Relaxed surfaces of WIr31 (Pm-3m)

Miller indices refer to the conventional cell with roughly a = 7.7 Å. A slab's termination, or an adsorbate's site, needn't be the most stable one. Unless it was free, the lattice is the bulk crystal's, which may come from another functional.

A (111) slab (93 Ir and 3 W atoms), relaxed in r2SCAN with the first 32 atoms held:
96
Lattice="10.8835 0 0 5.4418 9.4254 0 0 0 25.8562" pbc="T T F"
W 0 0 11.814
Ir 2.712 0 11.814
Ir 5.442 0 11.814
Ir 8.172 0 11.814
Ir 1.356 2.348 11.814
Ir 9.528 2.348 11.814
Ir 4.081 2.356 11.813
Ir 6.803 2.356 11.813
Ir 2.721 4.713 11.814
Ir 5.442 4.713 11.813
Ir 8.163 4.713 11.814
Ir 10.884 4.712 11.814
Ir 4.086 7.077 11.814
Ir 6.798 7.077 11.814
Ir 9.523 7.069 11.814
Ir 12.244 7.069 11.814
Ir 1.356 0.783 14.028
Ir 4.081 0.785 14.035
Ir 6.803 0.785 14.035
Ir 9.528 0.783 14.028
Ir 2.72 3.142 14.035
Ir 5.442 3.142 14.035
Ir 8.163 3.142 14.035
Ir 10.884 3.142 14.035
Ir 4.081 5.499 14.035
Ir 6.803 5.499 14.035
Ir 9.528 5.501 14.043
Ir 12.239 5.501 14.043
Ir 10.884 7.849 14.043
Ir 5.442 7.86 14.028
Ir 8.163 7.855 14.035
Ir 13.604 7.855 14.035
Ir 1.365 0.788 7.432
Ir 4.061 0.79 7.43
Ir 6.823 0.79 7.43
Ir 9.518 0.788 7.432
Ir 2.715 3.122 7.43
Ir 8.169 3.122 7.43
Ir 10.884 3.158 7.398
Ir 4.096 5.513 7.43
Ir 6.788 5.513 7.43
Ir 9.507 5.489 7.436
Ir 12.26 5.489 7.436
Ir 5.442 7.849 7.432
Ir 8.177 7.846 7.398
Ir 13.59 7.846 7.398
Ir 10.884 7.873 7.436
W 5.442 3.142 7.454
Ir 2.72 1.571 9.603
Ir 5.442 1.583 9.563
Ir 8.163 1.571 9.603
Ir 10.884 1.563 9.616
Ir 4.092 3.921 9.563
Ir 6.791 3.921 9.563
Ir 9.525 3.93 9.604
Ir 12.243 3.93 9.604
Ir 5.442 6.284 9.603
Ir 8.166 6.284 9.604
Ir 10.884 6.284 9.602
Ir 13.602 6.284 9.604
Ir 6.796 8.644 9.616
Ir 9.525 8.637 9.604
Ir 12.243 8.637 9.604
Ir 14.971 8.644 9.616
Ir 5.442 1.568 16.245
Ir 10.884 1.576 16.239
Ir 4.079 3.929 16.245
Ir 6.805 3.929 16.245
Ir 9.533 3.945 16.241
Ir 12.234 3.945 16.241
Ir 8.183 6.284 16.241
Ir 13.584 6.284 16.241
Ir 6.807 8.637 16.239
Ir 9.533 8.623 16.241
Ir 12.234 8.623 16.241
Ir 14.96 8.637 16.239
Ir 2.732 1.578 16.266
Ir 8.151 1.578 16.266
Ir 5.442 6.27 16.266
W 10.884 6.284 16.312
Ir 0 0 18.397
Ir 2.716 0.004 18.409
Ir 8.168 0.004 18.409
Ir 1.361 2.35 18.409
Ir 9.522 2.35 18.409
Ir 4.081 2.356 18.409
Ir 6.803 2.356 18.409
Ir 5.442 4.713 18.409
Ir 8.174 4.719 18.416
Ir 10.884 4.728 18.431
Ir 13.593 4.719 18.416
Ir 4.088 7.072 18.409
Ir 6.796 7.072 18.409
Ir 9.536 7.062 18.431
Ir 12.231 7.062 18.431
Ir 10.884 9.412 18.416

A (110) slab (62 Ir and 2 W atoms), relaxed in r2SCAN with the first 24 atoms held:
64
Lattice="7.6958 0 0 0 10.8835 0 0 0 25.6336" pbc="T T F"
Ir 1.923 1.361 11.461
Ir 5.772 1.361 11.461
Ir 1.917 4.086 11.456
Ir 5.778 4.086 11.456
Ir 1.917 6.798 11.456
Ir 5.778 6.798 11.456
Ir 1.923 9.523 11.461
Ir 5.772 9.523 11.461
Ir 0 0 12.831
Ir 3.848 0 12.822
Ir 0 2.721 12.821
Ir 3.848 2.721 12.821
Ir 0 5.442 12.812
Ir 3.848 5.442 12.82
Ir 0 8.163 12.821
Ir 3.848 8.163 12.821
Ir 1.917 1.356 14.186
Ir 5.778 1.356 14.186
Ir 1.923 4.081 14.181
Ir 5.772 4.081 14.181
Ir 1.923 6.803 14.181
Ir 5.772 6.803 14.181
Ir 1.917 9.528 14.186
Ir 5.778 9.528 14.186
Ir 0 5.442 7.515
Ir 0 0 7.561
Ir 0 2.725 7.554
Ir 0 8.159 7.554
Ir 1.893 1.352 8.786
Ir 5.802 1.352 8.786
Ir 1.889 4.092 8.766
Ir 5.806 4.092 8.766
Ir 1.889 6.791 8.766
Ir 5.806 6.791 8.766
Ir 1.893 9.532 8.786
Ir 5.802 9.532 8.786
Ir 3.848 0 10.022
Ir 3.848 2.716 10.01
W 0 5.442 10.046
Ir 3.848 5.442 10.001
Ir 3.848 8.168 10.01
Ir 0 0 10.127
Ir 0 2.756 10.17
Ir 0 8.127 10.17
Ir 3.848 0 15.483
Ir 3.848 2.728 15.485
Ir 3.848 5.442 15.473
Ir 3.848 8.156 15.485
Ir 0 2.733 15.635
Ir 0 8.151 15.635
W 0 0 15.684
Ir 0 5.442 15.671
Ir 1.953 1.338 16.855
Ir 5.743 1.338 16.855
Ir 1.964 4.065 16.853
Ir 5.732 4.065 16.853
Ir 1.964 6.818 16.853
Ir 5.732 6.818 16.853
Ir 1.953 9.545 16.855
Ir 5.743 9.545 16.855
Ir 3.848 0 18.099
Ir 3.848 2.752 18.104
Ir 3.848 5.442 18.091
Ir 3.848 8.131 18.104
